Relaxed structures: C2/c LuNbO4(110) on P-3m1 BaMg2Bi2(10-11)

3 cells of LuNbO4(110) on 2 of BaMg2Bi2(10-11), with [1-14] along [2-1-1-3]; the film is strained by +2.9% and −2.2% in the plane and +0.0% along its normal. The learned potential PET-MAD placed the film on the substrate, for up to three pairs of terminations. DFT then relaxed up to 6 Å on each side of the interface, with the rest of the substrate held and the rest of the film rigid, and the same atoms of each slab alone.

The interface (12 Ba, 24 Bi, 24 Lu, 24 Mg, 24 Nb and 96 O atoms), relaxed in r2SCAN+rVV10:
204
Lattice="2.4302 9.2601 0 -9.721 0 0 0 0 53.76" pbc="T T F"
Mg -7.295 4.896 6.974
Mg -2.434 4.896 6.974
Bi -4.862 6.357 7.265
Bi -0.002 6.357 7.265
Ba -7.292 8.946 7.551
Ba -2.431 8.946 7.551
Bi -7.293 2.222 7.795
Bi -2.432 2.222 7.795
Mg -4.862 3.629 8.695
Mg -0.002 3.629 8.695
Mg -4.859 6.782 10.199
Mg 0.001 6.782 10.199
Bi -7.291 8.273 11.053
Bi -2.431 8.273 11.053
Ba -7.291 1.607 11.335
Ba -2.43 1.607 11.335
Bi -4.861 4.191 11.592
Bi 0 4.191 11.592
Mg -7.291 5.658 12.418
Mg -2.43 5.658 12.418
Mg -7.291 8.728 14.002
Mg -2.43 8.728 14.002
Bi -7.291 0.936 14.828
Bi -2.43 0.936 14.828
Ba -4.86 3.52 15.085
Ba 0 3.52 15.085
Bi -7.291 6.104 15.341
Bi -2.43 6.104 15.341
Mg -4.861 7.572 16.167
Mg 0 7.572 16.167
Mg -7.291 1.382 17.751
Mg -2.43 1.382 17.751
Bi -4.86 2.849 18.577
Bi 0 2.849 18.577
Ba -7.291 5.433 18.834
Ba -2.43 5.433 18.834
Bi -4.86 8.017 19.09
Bi 0 8.017 19.09
Mg -4.861 0.225 19.917
Mg 0 0.225 19.917
Mg -4.86 3.295 21.5
Mg 0 3.295 21.5
Bi -7.291 4.763 22.326
Bi -2.43 4.763 22.326
Ba -4.849 7.344 22.637
Ba -0.01 7.316 22.64
Bi -0.081 0.678 22.794
Bi -4.84 0.621 22.879
Mg -7.297 2.039 23.516
Mg -2.536 2.215 23.741
Mg -7.232 5.201 25.178
Mg -2.462 5.211 25.308
Ba -0.127 0.216 26.178
Bi -4.925 6.711 26.193
Bi -7.26 2.272 26.396
Bi 0.259 6.508 26.494
Ba -2.248 8.941 26.64
Bi -2.566 2.671 26.661
Mg -5.087 3.972 27.08
Mg -8.366 4.293 28.215
O -0.48 0.571 28.878
O -6.168 3.904 28.909
O -2.167 6.921 28.942
Lu -2.109 4.659 29.147
Lu -6.289 1.611 29.344
O -4.313 0.582 29.416
O -0.124 3.63 29.433
Lu 1.803 7.655 29.353
O -5.926 6.784 29.686
O -8.173 5.544 29.827
O -2.355 2.586 29.928
O -4.146 8.787 29.88
Nb -0.275 1.837 30.195
Nb -1.868 8.13 30.256
Nb -5.798 5.057 30.363
O -8.09 1.803 30.504
O -3.92 4.824 30.457
O 0.037 7.89 30.527
O -1.342 5.406 31.046
O -5.371 2.451 31.066
O -7.042 8.602 31.104
Nb -3.524 2.065 31.304
Nb -5.201 8.206 31.311
Nb 0.47 5.097 31.355
O -1.206 1.396 31.826
O -2.841 7.579 31.833
O -6.866 4.5 31.856
O -3.627 0.353 32.123
O 0.44 3.431 32.206
O -5.205 6.476 32.168
O -7.051 0.19 32.59
Lu -7.231 2.422 32.578
O -2.992 3.264 32.614
Lu -3.143 5.512 32.553
O 1.082 6.357 32.576
Lu 0.87 8.597 32.568
O -5.323 1.919 33.689
Lu -1.084 2.751 33.726
O -1.248 5.013 33.671
Lu -6.744 5.843 33.728
O -6.934 8.087 33.691
Lu -2.715 8.935 33.705
O -4.67 4.831 34.15
O -0.63 7.917 34.138
O -8.73 1.748 34.153
O -1.416 0.653 34.426
O -7.086 3.74 34.426
O -3.036 6.826 34.426
Nb -8.739 0.03 34.957
Nb -4.688 3.117 34.957
Nb -0.638 6.204 34.957
O -2.87 2.855 35.253
O 1.18 5.942 35.253
O -4.49 9.028 35.253
O -4.268 0.439 35.656
O -0.217 3.526 35.656
O -5.888 6.613 35.656
Nb -2.452 0.155 35.953
Nb -8.123 3.241 35.953
Nb -4.072 6.328 35.953
O -5.726 2.628 36.483
O -1.676 5.715 36.483
O -7.346 8.801 36.483
O -8.135 1.542 36.789
O -4.085 4.628 36.789
O -0.034 7.715 36.789
Lu -6.056 0.518 37.193
Lu -2.006 3.604 37.193
Lu -7.676 6.691 37.193
O -1.863 1.342 37.251
O -7.533 4.428 37.251
O -3.483 7.515 37.251
O -4.139 0.024 38.298
O -0.089 3.111 38.298
O -5.759 6.197 38.298
Lu 0.058 0.847 38.362
Lu -5.613 3.934 38.362
Lu -1.563 7.021 38.362
O -3.531 2.913 38.782
O 0.519 5.999 38.782
O -5.151 9.086 38.782
O -5.944 1.827 39.069
O -1.893 4.914 39.069
O -7.564 8.001 39.069
Nb -3.546 1.205 39.599
Nb 0.505 4.291 39.599
Nb -5.166 7.378 39.599
O -1.728 0.943 39.896
O -7.398 4.029 39.896
O -3.348 7.116 39.896
O -8.796 1.614 40.298
O -4.745 4.7 40.298
O -0.695 7.787 40.298
Nb -6.98 1.329 40.596
Nb -2.93 4.416 40.596
Nb 1.121 7.503 40.596
O -4.584 0.716 41.126
O -0.533 3.802 41.126
O -6.204 6.889 41.126
O -2.942 2.716 41.432
O 1.109 5.803 41.432
O -4.562 8.889 41.432
O -6.343 2.54 41.834
O -2.292 5.627 41.834
O 1.758 8.713 41.834
Lu -0.88 1.69 41.864
Lu -6.551 4.777 41.864
Lu -2.5 7.864 41.864
O -8.711 1.196 43.027
Lu -4.452 2.027 43.003
O -4.66 4.283 43.027
Lu -0.401 5.114 43.003
O -0.61 7.37 43.027
Lu -6.072 8.201 43.003
O -2.406 1.033 43.434
O -8.077 4.12 43.434
O -4.027 7.207 43.434
O -0.727 3.049 43.836
O -6.398 6.135 43.836
O -2.347 9.222 43.836
Nb -8.226 2.444 44.324
Nb -4.176 5.531 44.324
Nb -0.125 8.618 44.324
O -6.357 2.067 44.436
O -2.306 5.154 44.436
O 1.744 8.24 44.436
O -3.647 2.666 45.111
O 0.404 5.753 45.111
O -5.267 8.84 45.111
Nb -1.75 2.497 45.412
Nb -7.421 5.584 45.412
Nb -3.37 8.671 45.412
O 0.457 1.858 45.792
O -5.214 4.945 45.792
O -1.163 8.032 45.792
O -1.801 0.726 46.088
O -7.471 3.813 46.088
O -3.421 6.9 46.088
Lu -5.521 2.806 46.171
Lu -1.471 5.893 46.171
Lu -7.141 8.98 46.171
O -5.629 0.681 46.722
O -1.578 3.768 46.722
O -7.249 6.855 46.722

The strained slab of C2/c LuNbO4(110) alone (24 Lu, 24 Nb and 96 O atoms), relaxed in r2SCAN+rVV10:
144
Lattice="2.4302 9.2601 0 -9.721 0 0 0 0 32" pbc="T T F"
O -0.433 0.633 7.128
O -6.104 3.719 7.128
O -2.054 6.806 7.128
Lu -6.188 1.593 7.66
Lu -2.137 4.68 7.66
Lu 1.913 7.767 7.66
O -4.256 0.589 7.752
O -0.206 3.676 7.752
O -5.876 6.763 7.752
O -2.466 2.554 8.042
O -8.137 5.641 8.042
O -4.087 8.727 8.042
Nb -0.233 1.902 8.434
Nb -5.904 4.989 8.434
Nb -1.853 8.076 8.434
O -8.049 1.742 8.708
O -3.998 4.829 8.708
O 0.052 7.916 8.708
O -5.373 2.352 9.379
O -1.322 5.439 9.379
O -6.993 8.526 9.379
Nb -3.497 1.971 9.51
Nb 0.554 5.058 9.51
Nb -5.117 8.145 9.51
O -1.267 1.365 9.996
O -6.937 4.452 9.996
O -2.887 7.539 9.996
O -3.631 0.281 10.38
O 0.42 3.368 10.38
O -5.251 6.454 10.38
O -7.051 0.143 10.793
Lu -7.253 2.385 10.806
O -3 3.231 10.793
Lu -3.203 5.472 10.806
O 1.05 6.317 10.793
Lu 0.848 8.559 10.806
O -5.36 1.872 11.941
Lu -1.107 2.727 11.938
O -1.31 4.959 11.941
Lu -6.778 5.813 11.938
O -6.981 8.045 11.941
Lu -2.727 8.9 11.938
O -8.761 1.709 12.363
O -4.711 4.796 12.363
O -0.661 7.882 12.363
O -1.449 0.619 12.652
O -7.119 3.705 12.652
O -3.069 6.792 12.652
Nb -4.721 3.083 13.182
Nb -0.671 6.169 13.182
Nb -6.342 9.256 13.182
O -2.903 2.821 13.479
O 1.147 5.907 13.479
O -4.524 8.994 13.479
O -4.301 0.405 13.881
O -0.251 3.492 13.881
O -5.921 6.578 13.881
Nb -2.485 0.12 14.178
Nb -8.156 3.207 14.178
Nb -4.105 6.294 14.178
O -5.759 2.594 14.709
O -1.709 5.68 14.709
O -7.379 8.767 14.709
O -8.168 1.507 15.015
O -4.117 4.594 15.015
O -0.067 7.681 15.015
Lu -6.089 0.483 15.418
Lu -2.039 3.57 15.418
Lu -7.709 6.657 15.418
O -1.896 1.308 15.476
O -7.566 4.394 15.476
O -3.516 7.481 15.476
O -0.122 3.076 16.524
O -5.792 6.163 16.524
O -1.742 9.25 16.524
Lu 0.025 0.813 16.587
Lu -5.646 3.9 16.587
Lu -1.595 6.987 16.587
O -3.564 2.878 17.007
O 0.486 5.965 17.007
O -5.184 9.052 17.007
O -5.976 1.793 17.294
O -1.926 4.88 17.294
O -7.597 7.967 17.294
Nb -3.579 1.17 17.825
Nb 0.472 4.257 17.825
Nb -5.199 7.344 17.825
O -1.761 0.909 18.121
O -7.431 3.995 18.121
O -3.381 7.082 18.121
O -8.829 1.579 18.523
O -4.778 4.666 18.523
O -0.728 7.753 18.523
Nb -7.013 1.295 18.821
Nb -2.963 4.382 18.821
Nb 1.088 7.468 18.821
O -4.617 0.681 19.351
O -0.566 3.768 19.351
O -6.237 6.855 19.351
O -2.975 2.682 19.657
O 1.076 5.769 19.657
O -4.595 8.855 19.657
Lu -0.913 1.656 20.089
O -6.375 2.506 20.059
Lu -6.583 4.743 20.089
O -2.325 5.593 20.059
Lu -2.533 7.83 20.089
O 1.725 8.679 20.059
Lu -4.484 1.993 21.228
Lu -0.434 5.08 21.228
Lu -6.105 8.167 21.228
O -8.744 1.162 21.252
O -4.694 4.249 21.252
O -0.643 7.335 21.252
O -2.439 0.999 21.66
O -8.11 4.086 21.66
O -4.059 7.173 21.66
O -0.76 3.015 22.061
O -6.431 6.101 22.061
O -2.38 9.188 22.061
Nb -8.259 2.41 22.55
Nb -4.208 5.497 22.55
Nb -0.158 8.584 22.55
O -6.39 2.033 22.661
O -2.339 5.12 22.661
O 1.711 8.206 22.661
O -3.68 2.632 23.336
O 0.371 5.719 23.336
O -5.3 8.806 23.336
Nb -1.783 2.463 23.638
Nb -7.454 5.55 23.638
Nb -3.403 8.636 23.638
O 0.424 1.824 24.017
O -5.247 4.911 24.017
O -1.196 7.997 24.017
O -1.834 0.692 24.313
O -7.504 3.779 24.313
O -3.454 6.866 24.313
Lu -5.554 2.772 24.396
Lu -1.504 5.859 24.396
Lu -7.174 8.945 24.396
O -5.662 0.647 24.947
O -1.611 3.734 24.947
O -7.282 6.821 24.947
